Relaxed surfaces of MgIn2As4K2Cs2 (Pccm)

Miller indices refer to the conventional cell with roughly a = 14.1 Å, b = 7.7 Å, c = 6.7 Å. A slab's termination, or an adsorbate's site, needn't be the most stable one. Unless it was free, the lattice is the bulk crystal's, which may come from another functional.

A (100) slab (8 As, 4 Cs, 4 In, 4 K and 2 Mg atoms), relaxed in r2SCAN+rVV10:
22
Lattice="6.6919 0 0 0 7.6621 0 0 0 27.7839" pbc="T T F"
Cs 3.346 2.37 8.303
Cs 0 5.293 8.303
As 0 1.484 9.241
As 3.346 6.178 9.241
In 1.673 0 10.638
In 5.019 0 10.638
K 0 2.824 12.202
K 3.346 4.838 12.202
As 3.346 1.482 12.347
As 0 6.181 12.347
Mg 1.673 0 13.892
Mg 5.019 0 13.892
As 0 1.482 15.437
As 3.346 6.181 15.437
K 3.346 2.824 15.582
K 0 4.838 15.582
In 1.673 0 17.146
In 5.019 0 17.146
As 3.346 1.484 18.543
As 0 6.178 18.543
Cs 0 2.37 19.481
Cs 3.346 5.293 19.481

A (010) slab (16 As, 8 Cs, 8 In, 8 K and 4 Mg atoms), relaxed in r2SCAN+rVV10:
44
Lattice="6.6919 0 0 0 14.0829 0 0 0 29.7275" pbc="T T F"
K 3.346 1.626 8.161
K 0 12.457 8.161
Cs 0 5.814 8.953
Cs 3.346 8.269 8.953
As 0 1.535 9.511
As 3.346 4.579 9.508
As 0 9.504 9.508
As 3.346 12.548 9.511
Mg 1.673 0 11.023
Mg 5.019 0 11.023
In 1.668 3.212 11.014
In 5.024 3.212 11.014
In 1.678 10.871 11.014
In 5.014 10.871 11.014
As 3.346 1.536 12.516
As 0 4.634 12.504
As 3.346 9.449 12.504
As 0 12.547 12.516
Cs 3.346 5.659 13.251
Cs 0 8.424 13.251
K 0 1.704 13.87
K 3.346 12.379 13.87
K 3.346 1.704 15.857
K 0 12.379 15.857
Cs 0 5.659 16.477
Cs 3.346 8.424 16.477
As 0 1.536 17.212
As 3.346 4.634 17.224
As 0 9.449 17.224
As 3.346 12.547 17.212
Mg 1.673 0 18.704
Mg 5.019 0 18.704
In 1.678 3.212 18.714
In 5.014 3.212 18.714
In 1.668 10.871 18.714
In 5.024 10.871 18.714
As 3.346 1.535 20.216
As 0 4.579 20.22
As 3.346 9.504 20.22
As 0 12.548 20.216
Cs 3.346 5.814 20.775
Cs 0 8.269 20.775
K 0 1.626 21.566
K 3.346 12.457 21.566

A (012) slab (32 As, 16 Cs, 16 In, 16 K and 8 Mg atoms), relaxed in r2SCAN+rVV10:
88
Lattice="14.0829 0 0 0 16.7217 0 0 0 27.4623" pbc="T T F"
Cs 5.21 4.89 8.001
Cs 8.873 13.251 8.001
As 8.871 5.431 8.175
As 1.293 5.872 8.231
As 5.212 13.792 8.175
As 12.79 14.233 8.231
K 12.078 4.741 8.564
K 2.005 13.102 8.564
In 9.356 7.73 8.72
In 4.727 16.091 8.72
In 2.871 7.481 9.388
In 11.212 15.842 9.388
K 1.578 2.79 9.515
Mg 14.032 7.652 9.487
K 12.504 11.151 9.515
Mg 0.051 16.013 9.487
Cs 8.4 2.005 9.64
Cs 5.683 10.366 9.64
As 4.616 1.585 9.884
As 9.467 9.946 9.884
As 12.535 1.408 10.15
As 1.548 9.769 10.15
As 4.713 7.065 11.144
As 9.37 15.426 11.144
As 12.522 6.985 11.435
As 1.561 15.346 11.435
Cs 8.42 6.046 11.785
Cs 5.663 14.406 11.785
In 3.27 0.571 12.021
K 1.672 5.752 12.028
In 10.812 8.932 12.021
K 12.411 14.113 12.028
In 10.805 0.708 12.248
In 3.277 9.069 12.248
Mg 0.017 0.631 12.301
Mg 14.066 8.992 12.301
K 12.332 3.915 12.579
K 1.75 12.275 12.579
Cs 5.697 3.314 12.835
Cs 8.385 11.674 12.835
As 1.645 2.648 13.075
As 12.438 11.009 13.075
As 9.361 2.652 13.244
As 4.722 11.013 13.244
As 4.722 0.026 14.218
As 9.361 8.386 14.218
As 12.438 0.03 14.388
As 1.645 8.391 14.388
Cs 5.697 7.725 14.627
Cs 8.385 16.086 14.627
K 12.332 7.124 14.883
K 1.75 15.485 14.883
In 3.277 1.97 15.214
Mg 14.066 2.047 15.161
In 10.805 10.331 15.214
Mg 0.017 10.408 15.161
In 10.812 2.107 15.441
K 1.672 5.287 15.435
In 3.27 10.468 15.441
K 12.411 13.648 15.435
Cs 8.42 4.993 15.678
Cs 5.663 13.354 15.678
As 12.522 4.054 16.028
As 1.561 12.415 16.028
As 4.713 3.974 16.318
As 9.37 12.334 16.318
As 1.548 1.27 17.312
As 12.535 9.631 17.312
As 9.467 1.093 17.579
As 4.616 9.454 17.579
Cs 5.683 0.673 17.822
Cs 8.4 9.034 17.822
K 1.578 8.249 17.947
K 12.504 16.61 17.947
Mg 14.032 3.387 17.976
Mg 0.051 11.748 17.976
In 2.871 3.558 18.074
In 11.212 11.919 18.074
In 9.356 3.308 18.743
In 4.727 11.669 18.743
K 12.078 6.298 18.899
K 2.005 14.659 18.899
As 1.293 5.167 19.231
As 12.79 13.527 19.231
As 8.871 5.608 19.287
As 5.212 13.969 19.287
Cs 5.21 6.149 19.461
Cs 8.873 14.51 19.461

A (120) slab (24 As, 12 Cs, 12 In, 12 K and 6 Mg atoms), relaxed in r2SCAN+rVV10:
66
Lattice="6.6919 0 0 0 29.1894 0 0 0 31.0229" pbc="T T F"
Cs 0 4.943 8.253
K 3.346 0.714 8.621
As 3.346 3.936 9.111
K 0 26.764 9.534
As 0 0.977 9.934
As 3.346 27.223 10.805
In 1.671 3.009 10.918
In 5.021 3.009 10.918
Cs 3.346 23.023 11.361
As 0 24.304 11.659
Mg 1.672 29.122 11.816
Mg 5.02 29.122 11.816
As 0 4.783 11.956
Cs 0 20.595 11.962
K 3.346 16.374 12.302
Cs 3.346 5.867 12.563
In 1.671 26.041 12.722
In 5.02 26.041 12.722
As 3.346 1.816 12.839
As 3.346 19.574 12.822
K 0 13.248 13.187
As 0 16.64 13.621
As 0 28.072 13.686
K 0 2.354 14.084
As 3.346 13.718 14.456
As 3.346 25.103 14.545
In 1.668 18.643 14.643
In 5.024 18.643 14.643
K 3.346 28.305 15.012
Cs 3.346 9.559 15.072
As 0 10.8 15.315
Cs 0 6.923 15.416
Mg 1.673 15.6 15.511
Mg 5.019 15.6 15.511
Cs 0 24.278 15.607
As 0 20.401 15.708
K 3.346 2.896 16.011
Cs 3.346 21.642 15.95
In 1.668 12.557 16.38
In 5.024 12.557 16.38
As 3.346 6.098 16.478
As 3.346 17.482 16.567
K 0 28.847 16.939
As 0 3.129 17.337
As 0 14.56 17.402
K 0 17.952 17.836
As 3.346 0.195 18.184
As 3.346 11.626 18.201
In 1.671 5.16 18.301
In 5.02 5.16 18.301
Cs 3.346 25.333 18.46
K 3.346 14.827 18.721
Cs 0 10.606 19.061
As 0 26.418 19.067
Mg 1.672 2.078 19.206
Mg 5.02 2.078 19.206
As 0 6.897 19.364
Cs 3.346 8.178 19.662
In 1.671 28.191 20.105
In 5.021 28.191 20.105
As 3.346 3.978 20.218
As 0 1.034 21.089
K 0 4.437 21.489
As 3.346 27.265 21.912
K 3.346 1.298 22.402
Cs 0 26.258 22.77

A (011) slab (24 As, 12 Cs, 12 In, 12 K and 6 Mg atoms), relaxed in r2SCAN+rVV10 with the first 22 atoms held:
66
Lattice="10.173 0 0 0 14.0829 0 0 0 30.2004" pbc="T T F"
K 3.63 1.709 13.23
As 9.092 4.644 13.558
Cs 4.11 8.381 13.65
As 9.085 12.541 13.552
Mg 6.872 0 13.84
In 6.872 3.242 13.84
In 6.872 10.841 13.84
Cs 9.633 8.381 14.031
As 4.651 4.644 14.122
As 4.658 12.541 14.128
K 10.113 1.709 14.45
K 1.429 12.374 15.75
As 6.884 1.542 16.072
As 6.891 9.439 16.078
Cs 1.909 5.702 16.17
Mg 4.67 0 16.36
In 4.67 3.242 16.36
In 4.67 10.841 16.36
As 2.457 1.542 16.648
Cs 7.432 5.702 16.551
As 2.45 9.439 16.642
K 7.912 12.374 16.97
K 7.811 1.557 8.206
In 1.2 4.676 8.491
As 3.155 12.865 8.541
As 3.541 5.252 8.633
Cs 8.76 8.203 8.595
Cs 4.065 8.916 8.789
As 8.907 4.538 8.907
In 1.244 11.288 9.095
As 9.035 12.611 9.12
Mg 1.057 0.109 9.19
K 3.943 2.098 9.456
K 5.792 12.482 10.557
As 1.078 9.416 10.891
Cs 6.313 5.725 11.103
As 1.069 1.586 11.27
In 9.185 3.266 11.257
In 9.017 10.885 11.283
Mg 9.052 0.061 11.413
As 6.815 9.478 11.55
As 6.835 1.608 11.572
Cs 1.829 5.638 11.918
K 2.072 12.393 12.188
K 9.47 1.69 18.012
Cs 9.713 8.445 18.282
As 4.707 12.475 18.629
As 4.727 4.605 18.65
Mg 2.49 14.022 18.787
In 2.525 3.198 18.917
In 2.357 10.817 18.943
As 0.3 12.497 18.93
Cs 5.229 8.358 19.097
As 0.291 4.667 19.31
K 5.75 1.601 19.643
K 7.599 11.985 20.744
Mg 0.312 13.973 21.011
As 2.507 1.472 21.08
In 0.125 2.795 21.106
As 2.635 9.545 21.293
Cs 7.477 5.167 21.411
Cs 2.782 5.88 21.606
As 8.001 8.831 21.568
As 8.387 1.218 21.659
In 0.169 9.407 21.71
K 3.731 12.526 21.994

A (112) slab (32 As, 16 Cs, 16 In, 16 K and 8 Mg atoms), relaxed in r2SCAN+rVV10 with the first 38 atoms held:
88
Lattice="16.0324 0 0 7.3237 15.0326 0 0 0 29.1776" pbc="T T F"
K 20.496 13.528 12.341
In 13.185 2.132 12.401
In 16.846 9.648 12.401
As 7.972 13.21 12.499
Cs 15.74 13.181 12.513
As 12.664 4.646 13.019
Mg 16.032 0.745 13.091
K 3.805 4.549 13.068
K 15.89 4.457 13.114
Mg 19.694 8.261 13.091
As 7.03 4.359 13.162
As 19.046 10.828 13.683
Cs 11.278 10.858 13.668
In 6.51 6.874 13.78
K 6.522 10.51 13.841
In 10.172 14.39 13.78
Cs 9.97 2.195 14.238
As 14.905 9.824 14.182
As 2.061 1.992 14.339
As 13.972 0.987 14.839
Cs 6.063 0.784 14.94
As 8.452 8.188 14.995
K 16.834 7.501 15.337
In 13.185 3.622 15.397
In 16.846 11.138 15.397
As 4.31 7.183 15.495
Cs 12.078 7.154 15.51
As 16.326 13.652 16.016
Mg 16.032 2.234 16.087
Mg 19.694 9.751 16.087
K 19.551 13.463 16.11
K 7.466 13.555 16.064
As 10.692 13.365 16.158
Cs 7.617 4.831 16.664
As 15.385 4.801 16.679
In 2.848 0.847 16.777
K 2.86 4.484 16.837
In 6.51 8.363 16.777
Cs 13.506 10.134 7.76
As 14.83 6.698 8.222
K 16.984 4.424 8.8
As 21.592 13.155 8.791
Cs 12.609 4.228 9.345
In 16.463 8.095 9.44
As 4.289 4.403 9.463
In 13.167 0.248 9.565
K 7.499 10.622 9.733
K 19.51 10.777 9.845
As 16.324 10.608 10.029
As 10.654 10.23 10.089
Cs 7.094 1.775 10.25
Mg 3.573 6.743 10.303
Mg 7.233 14.332 10.29
As 15.345 1.864 10.682
In 10.514 12.611 10.768
K 2.781 1.698 10.897
In 6.136 5.354 10.917
As 11.183 0.99 11.02
As 5.74 8.03 11.321
Cs 13.478 8.107 11.472
Cs 9.618 6.98 11.819
As 17.596 7.04 11.913
As 12.066 14.34 11.897
As 11.29 3.671 17.281
As 5.76 10.971 17.264
Cs 13.738 11.032 17.358
Cs 9.878 9.905 17.706
As 17.617 9.982 17.856
As 4.85 1.989 18.157
K 13.252 1.281 18.28
In 17.22 12.658 18.261
In 12.843 5.401 18.41
As 0.688 1.115 18.496
Cs 8.939 1.204 18.927
Mg 16.124 3.679 18.887
Mg 19.783 11.268 18.875
As 7.032 7.404 19.149
As 12.702 7.782 19.089
K 3.846 7.234 19.332
K 15.857 7.39 19.445
In 2.865 2.731 19.612
In 6.893 9.916 19.737
As 19.067 13.609 19.714
Cs 10.747 13.784 19.832
As 17.797 4.856 20.387
K 22.405 13.587 20.377
As 8.526 11.313 20.956
Cs 9.85 7.878 21.418

A (211) slab (24 As, 12 Cs, 12 In, 12 K and 6 Mg atoms), relaxed in r2SCAN+rVV10:
66
Lattice="10.173 0 0 -1.369 17.3189 0 0 0 28.4955" pbc="T T F"
Cs 4.836 12.131 8.303
Cs -0.245 12.895 8.438
K 2.99 7.487 8.503
K 0.537 3.232 8.695
In -0.142 9.167 9.127
Mg 7.525 5.183 9.35
As 2.085 10.395 9.395
In 5.719 1.105 9.598
As -0.385 6.484 9.587
As 7.715 10.21 9.738
As 7.714 2.694 10.074
As 4.182 15.926 10.096
As 3.326 2.255 10.432
As 5.393 6.297 10.352
As -0.297 15.549 10.767
In 7.656 7.833 10.921
In 1.885 16.884 11.072
Mg 5.459 3.743 11.223
K 2.193 5.472 11.656
K -0.069 1.058 11.793
Cs 7.16 13.573 11.758
Cs 2.552 13.332 12.088
Cs 4.891 9.86 12.201
K 8.739 4.783 12.688
Cs 0.28 9.67 12.694
K 6.436 0.367 12.884
In 5.468 6.342 13.115
Mg 3.25 2.195 13.192
In -0.186 15.419 13.387
As 7.68 7.703 13.604
As 5.462 3.646 13.915
As 3.221 7.292 14.13
As 1.985 16.98 14.098
As 1.048 3.272 14.398
As -0.188 12.96 14.365
As 7.744 16.607 14.58
As 5.526 12.55 14.891
In 3.219 4.833 15.109
Mg 1.152 0.738 15.303
In 7.738 13.91 15.38
K 8.139 2.566 15.611
Cs 2.753 10.582 15.801
K 4.467 15.469 15.807
Cs 8.315 10.393 16.294
Cs 0.481 6.921 16.407
K 4.471 1.876 16.703
Cs 6.046 6.679 16.738
K 0.84 14.781 16.839
Mg 7.747 16.51 17.273
In 1.149 3.369 17.424
In 5.55 12.42 17.575
As 3.33 4.704 17.729
As 1.076 0.679 18.064
As 7.813 13.955 18.144
As 6.861 0.24 18.422
As 9.024 4.326 18.399
As 5.491 10.042 18.758
In 8.856 1.828 18.898
As 3.418 13.768 18.909
As 0.948 9.857 19.101
Mg 5.681 15.07 19.146
In 3.175 11.085 19.368
K 2.496 17.021 19.801
K 0.043 12.765 19.993
Cs 3.278 7.357 20.058
Cs 8.37 8.122 20.192

A (201) slab (24 As, 12 Cs, 12 In, 12 K and 6 Mg atoms), relaxed in r2SCAN+rVV10 with the first 22 atoms held:
66
Lattice="7.6621 0 0 0 19.4282 0 0 0 29.385" pbc="T T F"
As 6.175 7.976 13.041
Cs 2.205 12.99 13.19
As 6.184 3.422 13.329
In 0 5.807 13.288
K 2.843 3.544 13.445
Mg 0 1.152 13.48
K 2.843 18.189 13.515
As 6.184 18.311 13.63
In 0 15.926 13.672
Cs 2.205 8.743 13.77
As 6.175 13.757 13.919
As 1.487 5.671 15.466
Cs 5.457 10.685 15.615
In 0 3.503 15.713
As 1.478 1.117 15.755
K 4.819 1.239 15.87
K 4.819 15.884 15.94
Mg 0 18.276 15.905
In 0 13.621 16.097
As 1.478 16.006 16.056
Cs 5.457 6.438 16.195
As 1.487 11.452 16.344
K 3.944 9.967 7.532
As 6.075 12.424 8.181
As 6.37 7.951 8.419
In 7.479 10.365 8.536
Cs 2.526 17.902 8.496
K 2.806 3.475 8.793
As 6.068 3.454 8.824
Cs 1.786 13.458 8.792
In 7.224 1.214 9.014
Mg 7.345 5.691 8.962
As 6.258 18.309 8.984
As 1.79 10.097 10.35
K 4.037 7.331 10.568
Cs 5.567 15.124 10.552
In 0.049 8.106 10.81
As 1.43 5.601 10.951
As 1.439 1.173 11.099
Mg 7.534 3.467 11.104
In 0.017 18.194 11.23
K 4.752 1.018 11.327
Cs 5.495 11.092 11.534
As 1.526 16.064 11.481
As 6.136 3.364 17.904
Cs 2.167 8.337 17.851
K 2.91 18.41 18.058
In 7.645 1.235 18.155
Mg 0.128 15.962 18.281
As 6.223 18.255 18.286
As 6.232 13.827 18.434
In 7.613 11.323 18.575
Cs 2.095 4.304 18.833
K 3.625 12.097 18.817
As 5.872 9.332 19.035
As 1.404 1.119 20.401
Mg 0.317 13.738 20.423
In 0.438 18.214 20.371
Cs 5.876 5.971 20.593
As 1.594 15.974 20.561
K 4.856 15.954 20.592
In 0.183 9.063 20.849
Cs 5.136 1.526 20.889
As 1.292 11.477 20.966
As 1.587 7.004 21.204
K 3.718 9.461 21.853

A (110) slab (16 As, 8 Cs, 8 In, 8 K and 4 Mg atoms), relaxed in r2SCAN+rVV10 with the first 24 atoms held:
44
Lattice="6.6919 0 0 0 16.0324 0 0 0 32.4349" pbc="T T F"
Mg 1.673 0 12.852
Mg 5.019 0 12.852
As 3.346 2.061 13.414
Cs 3.346 9.97 13.64
As 0 11.243 13.765
In 1.673 13.185 14.402
In 5.019 13.185 14.402
K 0 2.86 14.532
Cs 0 7.617 14.92
As 0 15.385 14.887
As 3.346 7.03 16.057
K 3.346 15.89 16.166
K 3.346 3.805 16.269
As 3.346 12.664 16.378
As 0 4.31 17.548
Cs 0 12.078 17.514
K 0 0.802 17.902
In 1.673 6.51 18.033
In 5.019 6.51 18.033
As 0 8.452 18.669
Cs 3.346 9.724 18.795
As 3.346 1.601 19.021
Mg 1.673 3.662 19.583
Mg 5.019 3.662 19.583
Cs 0 4.097 8.257
As 3.346 3.295 9.315
K 3.346 0.041 9.563
As 0 0.589 10.78
K 0 13.211 11.157
In 1.668 2.792 11.28
In 5.024 2.792 11.28
As 0 4.752 11.907
Cs 3.346 5.926 12.275
As 3.346 13.943 12.282
As 3.346 5.752 20.153
Cs 3.346 13.768 20.16
As 0 14.942 20.528
In 1.668 0.869 21.155
In 5.024 0.869 21.155
K 0 6.483 21.278
As 0 3.073 21.655
K 3.346 3.621 22.872
As 3.346 0.367 23.12
Cs 0 15.597 24.178

A (031) slab (40 As, 20 Cs, 20 In, 20 K and 10 Mg atoms), relaxed in r2SCAN+rVV10 with the first 60 atoms held:
110
Lattice="14.0829 0 0 0 21.4882 0 0 0 31.2363" pbc="T T F"
Cs 5.702 10.164 12.365
Mg 0 4.689 12.635
In 3.242 4.689 12.635
In 10.841 4.689 12.635
Cs 5.702 20.702 12.906
As 1.542 9.905 13.044
As 9.439 9.908 13.036
K 1.709 13.518 12.962
As 4.644 2.596 13.428
As 12.541 2.599 13.42
K 12.374 20.475 13.502
Cs 8.381 13.29 13.558
Mg 0 7.815 13.829
In 3.242 7.815 13.829
In 10.841 7.815 13.829
Cs 8.381 2.34 14.099
As 4.644 13.034 14.229
As 12.541 13.031 14.237
K 12.374 16.644 14.155
As 1.542 5.725 14.613
As 9.439 5.722 14.621
K 1.709 2.112 14.695
Cs 5.702 16.416 14.751
Mg 0 10.941 15.022
In 3.242 10.941 15.022
In 10.841 10.941 15.022
Cs 5.702 5.466 15.292
K 1.709 19.77 15.348
As 1.542 16.157 15.43
As 9.439 16.16 15.422
As 4.644 8.848 15.814
As 12.541 8.851 15.806
K 12.374 5.238 15.888
Cs 8.381 19.542 15.944
Mg 0 14.067 16.215
In 3.242 14.067 16.215
In 10.841 14.067 16.215
K 12.374 1.408 16.542
Cs 8.381 8.592 16.485
As 4.644 19.286 16.615
As 12.541 19.283 16.623
As 1.542 11.977 16.999
As 9.439 11.974 17.007
Cs 5.702 1.18 17.137
K 1.709 8.364 17.081
Mg 0 17.193 17.408
In 3.242 17.193 17.408
In 10.841 17.193 17.408
K 1.709 4.534 17.735
Cs 5.702 11.718 17.679
As 1.542 0.921 17.816
As 9.439 0.924 17.808
As 4.644 15.1 18.2
As 12.541 15.103 18.192
Cs 8.381 4.306 18.33
K 12.374 11.49 18.274
Mg 0 20.319 18.601
In 3.242 20.319 18.601
In 10.841 20.319 18.601
Cs 8.381 14.844 18.872
K 1.596 1.417 8.175
Cs 8.287 0.731 8.774
As 4.574 0.648 9.208
As 12.625 0.629 9.418
K 12.457 4.249 9.397
In 4.575 19.673 9.748
Cs 5.81 3.907 10.115
In 11.26 19.974 10.405
Mg 0.103 20.159 10.479
As 1.589 3.672 10.635
As 9.482 3.675 10.602
K 1.635 7.305 10.585
As 5.154 17.628 10.907
As 12.808 18.022 10.921
Cs 8.283 7.03 11.27
In 3.241 1.458 11.429
In 10.895 1.606 11.378
Mg 0.055 1.622 11.522
Cs 8.885 17.348 11.569
As 4.605 6.795 11.824
As 12.534 6.781 11.83
K 12.425 10.447 11.777
As 9.397 20.928 11.96
K 2.056 17.653 12.097
As 1.584 21.081 12.352
As 12.499 3.927 18.885
K 12.027 7.355 19.139
As 4.686 4.08 19.276
As 1.549 18.227 19.406
As 9.478 18.213 19.412
K 1.657 14.562 19.459
Mg 14.028 1.898 19.715
Cs 5.198 7.66 19.668
In 10.842 2.062 19.807
In 3.188 1.914 19.858
Cs 5.8 17.978 19.966
As 1.275 6.987 20.315
As 8.928 7.38 20.33
As 4.601 21.334 20.634
As 12.494 21.336 20.601
K 12.447 17.703 20.651
Mg 13.979 4.849 20.758
In 2.823 5.034 20.831
Cs 8.273 21.101 21.121
In 9.508 5.335 21.488
As 1.458 2.891 21.818
K 1.626 20.759 21.839
As 9.509 2.872 22.028
Cs 5.796 2.789 22.462
K 12.487 2.103 23.062

A (021) slab (32 As, 16 Cs, 16 In, 16 K and 8 Mg atoms), relaxed in r2SCAN+rVV10 with the first 44 atoms held:
88
Lattice="14.0829 0 0 0 15.4219 0 0 0 31.2884" pbc="T T F"
Cs 5.702 14.326 12.571
As 4.644 6.546 12.691
As 12.541 6.542 12.699
K 12.374 14.01 13.124
Mg 0 4.356 13.151
In 3.242 4.356 13.151
In 10.841 4.356 13.151
K 12.374 10.124 13.177
As 4.644 2.165 13.61
As 12.541 2.169 13.602
Cs 5.702 9.807 13.73
Cs 8.381 1.808 14.233
As 1.542 9.446 14.361
As 9.439 9.45 14.354
K 1.709 1.491 14.786
Mg 0 7.259 14.813
In 3.242 7.259 14.813
In 10.841 7.259 14.813
K 1.709 13.027 14.84
As 1.542 5.073 15.265
As 9.439 5.069 15.272
Cs 8.381 12.711 15.393
Cs 5.702 4.712 15.896
As 12.541 12.349 16.024
As 4.644 12.354 16.016
K 12.374 4.395 16.449
K 12.374 0.509 16.502
Mg 0 10.163 16.475
In 3.242 10.163 16.475
In 10.841 10.163 16.475
As 4.644 7.973 16.935
As 12.541 7.977 16.927
Cs 5.702 0.193 17.055
Cs 8.381 7.616 17.558
As 1.542 15.253 17.686
As 9.439 15.258 17.679
K 1.709 7.299 18.111
Mg 0 13.067 18.138
In 3.242 13.067 18.138
In 10.841 13.067 18.138
K 1.709 3.413 18.164
As 1.542 10.881 18.589
As 9.439 10.876 18.597
Cs 8.381 3.096 18.717
K 1.594 1.833 8.223
Cs 8.284 1.045 8.716
As 4.565 0.885 9.139
As 12.626 0.843 9.345
In 4.569 13.791 9.297
K 12.442 4.452 9.87
In 11.263 13.993 9.988
As 5.151 11.592 10.126
Mg 0.106 14.169 10.09
As 12.814 11.985 10.2
Cs 5.787 3.981 10.503
Cs 8.892 11.203 10.714
As 1.588 3.66 11.019
As 9.478 3.667 10.99
K 2.052 11.438 11.294
In 10.895 1.503 11.429
K 1.668 7.175 11.444
In 3.241 1.345 11.462
Mg 0.052 1.499 11.574
As 9.396 14.694 11.668
As 1.579 14.787 12.088
Cs 8.245 6.826 12.19
Cs 5.838 10.597 19.098
As 12.504 2.635 19.2
As 4.687 2.729 19.621
Mg 14.031 0.502 19.714
In 10.842 0.656 19.826
K 12.415 10.248 19.844
In 3.188 0.498 19.859
K 12.031 5.985 19.994
As 4.605 13.756 20.299
As 12.495 13.762 20.269
Cs 5.19 6.22 20.574
Cs 8.295 13.441 20.786
As 1.269 5.438 21.088
Mg 13.977 3.254 21.199
As 8.932 5.831 21.162
In 2.82 3.43 21.301
K 1.641 12.971 21.418
As 1.457 1.158 21.944
In 9.514 3.631 21.991
As 9.518 1.116 22.149
Cs 5.799 0.955 22.572
K 12.488 0.168 23.066

A (111) slab (24 As, 12 Cs, 12 In, 12 K and 6 Mg atoms), relaxed in r2SCAN+rVV10 with the first 36 atoms held:
66
Lattice="10.173 0 0 4.402 14.9577 0 0 0 32.4454" pbc="T T F"
K 6.543 12.718 12.662
Mg 13.475 14.533 12.664
As 1.113 1.124 12.912
Cs 8.512 8.38 12.935
Cs 3.862 8.251 13.294
As 6.859 0.93 13.454
In 9.073 2.628 13.756
In 11.274 10.632 13.944
As 13.487 12.329 14.246
Cs 6.311 5.008 14.405
Cs 1.661 4.88 14.764
As 9.06 12.135 14.788
K 3.63 0.541 15.038
Mg 11.274 13.684 15.036
As 11.293 8.558 15.579
In 6.872 1.779 16.129
As 6.852 8.367 16.11
K 10.113 0.13 16.186
As 9.092 3.193 16.336
In 9.073 9.782 16.317
K 5.831 11.431 16.259
As 4.651 3.003 16.867
K 12.314 11.02 17.407
Mg 9.073 12.835 17.409
Cs 4.11 6.681 17.681
As 11.286 14.383 17.658
Cs 9.633 6.553 18.04
As 6.859 14.189 18.199
In 4.67 0.929 18.501
In 6.872 8.933 18.689
As 9.085 10.631 18.991
Cs 1.909 3.31 19.151
Cs 7.432 3.181 19.51
As 4.658 10.437 19.533
Mg 6.872 11.985 19.782
K 13.803 13.8 19.783
Cs 12.494 10.985 8.134
As 7.543 14.338 9.419
In 5.806 12.509 9.455
Cs 11.297 6.838 9.902
As 13.417 13.879 10.033
K 7.7 2.161 10.321
Mg 1.011 0.349 10.417
As 5.352 10.226 10.489
K 10.162 13.174 11.248
As 11.251 10.133 11.369
K 4.191 1.703 11.515
As 3.508 4.797 11.548
In 1.311 3.585 11.574
In 13.475 11.533 11.553
As 9.11 4.581 11.945
As 6.834 6.98 20.5
In 2.469 0.028 20.892
As 2.263 6.764 20.897
In 4.46 7.976 20.871
K 11.753 9.858 20.931
As 4.693 1.428 21.076
K 10.184 13.345 21.197
As 0.419 1.335 21.956
Mg 4.76 11.212 22.028
K 8.244 9.4 22.125
As 6.929 12.64 22.413
Cs 4.647 4.723 22.544
As 12.803 12.181 23.026
In 4.367 14.01 22.991
Cs 3.45 0.576 24.312
